Relaxed crystal structures

CaMgZn2O4 (Pmn21), relaxed in r2SCAN:
{"group": "Pmn2_1", "cell": {"a": 6.844, "b": 5.767, "c": 5.262}, "sites": [["Zn", "4b", 0.2486, 0.3334, 0], ["Mg", "2a", 0, 0.812, 0.0032], ["Ca", "2a", 0, 0.1733, 0.4916], ["O", "4b", 0.2717, 0.348, 0.373], ["O", "2a", 0, 0.7997, 0.3774], ["O", "2a", 0, 0.1529, 0.9313]]}

SrMgZn2O4 (Pmn21), relaxed in r2SCAN:
{"group": "Pmn2_1", "cell": {"a": 7.014, "b": 5.743, "c": 5.412}, "sites": [["Zn", "4b", 0.2481, 0.3317, 0], ["Mg", "2a", 0, 0.8019, 0.0049], ["Sr", "2a", 0, 0.1822, 0.4938], ["O", "4b", 0.2844, 0.357, 0.3577], ["O", "2a", 0, 0.7789, 0.3684], ["O", "2a", 0, 0.1485, 0.9548]]}

SrMgZn2O4 (Cm), relaxed in r2SCAN:
{"group": "Cm", "cell": {"a": 10.724, "b": 7.035, "c": 5.801, "beta": 88.66}, "sites": [["Mg", "2a", 0, 0, 0.82], ["Sr", "2a", 0.234, 0, 0.1951], ["Sr", "2a", 0.5225, 0, 0.8233], ["Mg", "2a", 0.7786, 0, 0.2092], ["Zn", "4b", 0.0109, 0.2578, 0.3457], ["Zn", "4b", 0.2628, 0.2584, 0.6822], ["O", "4b", 0.1938, 0.2921, 0.3757], ["O", "4b", 0.4438, 0.2757, 0.6573], ["O", "2a", 0.1943, 0, 0.7855], ["O", "2a", 0.4548, 0, 0.2152], ["O", "2a", 0.741, 0, 0.8763], ["O", "2a", 0.9743, 0, 0.1746]]}

CaMgZn2O4 (Cmc21), relaxed in r2SCAN:
{"group": "Cmc2_1", "cell": {"a": 6.833, "b": 11.573, "c": 5.274}, "sites": [["Ca", "4a", 0, 0.3386, 0.99], ["Mg", "4a", 0, 0.8405, -0.0022], ["Zn", "8b", 0.2416, 0.0826, -0.0036], ["O", "4a", 0, 0.3325, 0.427], ["O", "4a", 0, 0.8435, 0.3705], ["O", "8b", 0.2292, 0.0769, 0.3695]]}

CaMgMn2O4 (Pmmn), relaxed in r2SCAN:
{"group": "Pmmn", "origin": 2, "cell": {"a": 7.415, "b": 4.539, "c": 6.172}, "sites": [["Mn", "4f", 0.5012, 0.25, 0.3323], ["Mg", "2a", 0.25, 0.25, 0.8202], ["Ca", "2b", 0.25, 0.75, 0.1708], ["O", "4f", 0.4808, 0.25, 0.6636], ["O", "2b", 0.25, 0.75, 0.8084], ["O", "2a", 0.25, 0.25, 0.1538]]}

CaMgMn2O4 (Pmn21), relaxed in r2SCAN:
{"group": "Pmn2_1", "cell": {"a": 6.92, "b": 5.887, "c": 5.335}, "sites": [["Mn", "4b", 0.2467, 0.3388, 0], ["Mg", "2a", 0, 0.8183, 0.0057], ["Ca", "2a", 0, 0.1615, 0.4945], ["O", "4b", 0.2706, 0.336, 0.3791], ["O", "2a", 0, 0.7976, 0.3748], ["O", "2a", 0, 0.1503, 0.929]]}

CaMgCd2O4 (Pmn21), relaxed in r2SCAN:
{"group": "Pmn2_1", "cell": {"a": 7.228, "b": 6.154, "c": 5.479}, "sites": [["Cd", "4b", 0.2469, 0.3323, 0], ["Mg", "2a", 0, 0.8219, 0.0086], ["Ca", "2a", 0, 0.1605, 0.4977], ["O", "4b", 0.2698, 0.3225, 0.4054], ["O", "2a", 0, 0.8197, 0.3674], ["O", "2a", 0, 0.1343, 0.9135]]}

Li2MgTiO4 (Pc), relaxed in r2SCAN:
{"group": "Pn", "cell": {"a": 6.457, "b": 5.597, "c": 4.937, "beta": 89.93}, "sites": [["Li", "2a", 0, 0.8335, 0], ["Li", "2a", 0.7459, 0.3279, -0.0001], ["Mg", "2a", 0.252, 0.3389, -0.0012], ["Ti", "2a", -0.0021, 0.1639, 0.5062], ["O", "2a", 0.2309, 0.3232, 0.3987], ["O", "2a", 0.7658, 0.3243, 0.4004], ["O", "2a", -0.0053, 0.852, 0.4009], ["O", "2a", 0.0021, 0.1729, 0.8744]]}

SrMgCd2O4 (Pmn21), relaxed in r2SCAN:
{"group": "Pmn2_1", "cell": {"a": 7.441, "b": 6.16, "c": 5.583}, "sites": [["Cd", "4b", 0.2459, 0.3333, 0], ["Mg", "2a", 0, 0.8133, 0.0094], ["Sr", "2a", 0, 0.1605, 0.4934], ["O", "4b", 0.2805, 0.3265, 0.3938], ["O", "2a", 0, 0.7936, 0.361], ["O", "2a", 0, 0.1333, 0.9394]]}

CaMgMn2O4 (Pmn21), relaxed in HSEsol:
{"group": "Pmn2_1", "cell": {"a": 6.884, "b": 5.883, "c": 5.283}, "sites": [["Mn", "4b", 0.247, 0.3386, 0], ["Mg", "2a", 0, 0.819, 0.0052], ["Ca", "2a", 0, 0.1609, 0.4936], ["O", "4b", 0.2697, 0.336, 0.3822], ["O", "2a", 0, 0.8, 0.3761], ["O", "2a", 0, 0.1501, 0.9282]]}

CaMgMn2O4 (Cmmm), relaxed in r2SCAN:
{"group": "Cmmm", "cell": {"a": 6.343, "b": 8.874, "c": 3.139}, "sites": [["Ca", "2a", 0, 0, 0], ["Mg", "2b", 0.5, 0, 0], ["Mn", "4f", 0.25, 0.25, 0.5], ["O", "4h", 0.2684, 0, 0.5], ["O", "4i", 0, 0.2605, 0]]}

CaMgMn2O4 (R-3m), relaxed in r2SCAN:
{"group": "R-3m", "cell": {"a": 3.155, "c": 30.931}, "sites": [["Ca", "3a", 0, 0, 0], ["Mg", "3b", 0, 0, 0.5], ["Mn", "6c", 0, 0, 0.2463], ["O", "6c", 0, 0, 0.129], ["O", "6c", 0, 0, 0.3793]]}

CaMgMn2O4 (Pc), relaxed in r2SCAN:
{"group": "Pn", "cell": {"a": 6.848, "b": 5.938, "c": 5.344, "beta": 90.16}, "sites": [["Mn", "2a", 0, 0.8202, 0], ["Mn", "2a", 0.7503, 0.3303, -0.0048], ["Mg", "2a", 0.2479, 0.3396, 0.0009], ["Ca", "2a", -0.0002, 0.1637, 0.491], ["O", "2a", 0.2652, 0.3483, 0.3682], ["O", "2a", 0.7338, 0.3521, 0.3738], ["O", "2a", -0.0095, 0.8012, 0.3804], ["O", "2a", 0.0081, 0.1612, 0.9244]]}

CaMgZn2O4 (Cmmm), relaxed in r2SCAN:
{"group": "Cmmm", "cell": {"a": 6.226, "b": 8.723, "c": 3.102}, "sites": [["Ca", "2a", 0, 0, 0], ["Mg", "2b", 0.5, 0, 0], ["Zn", "4f", 0.25, 0.25, 0.5], ["O", "4h", 0.2691, 0, 0.5], ["O", "4i", 0, 0.2609, 0]]}
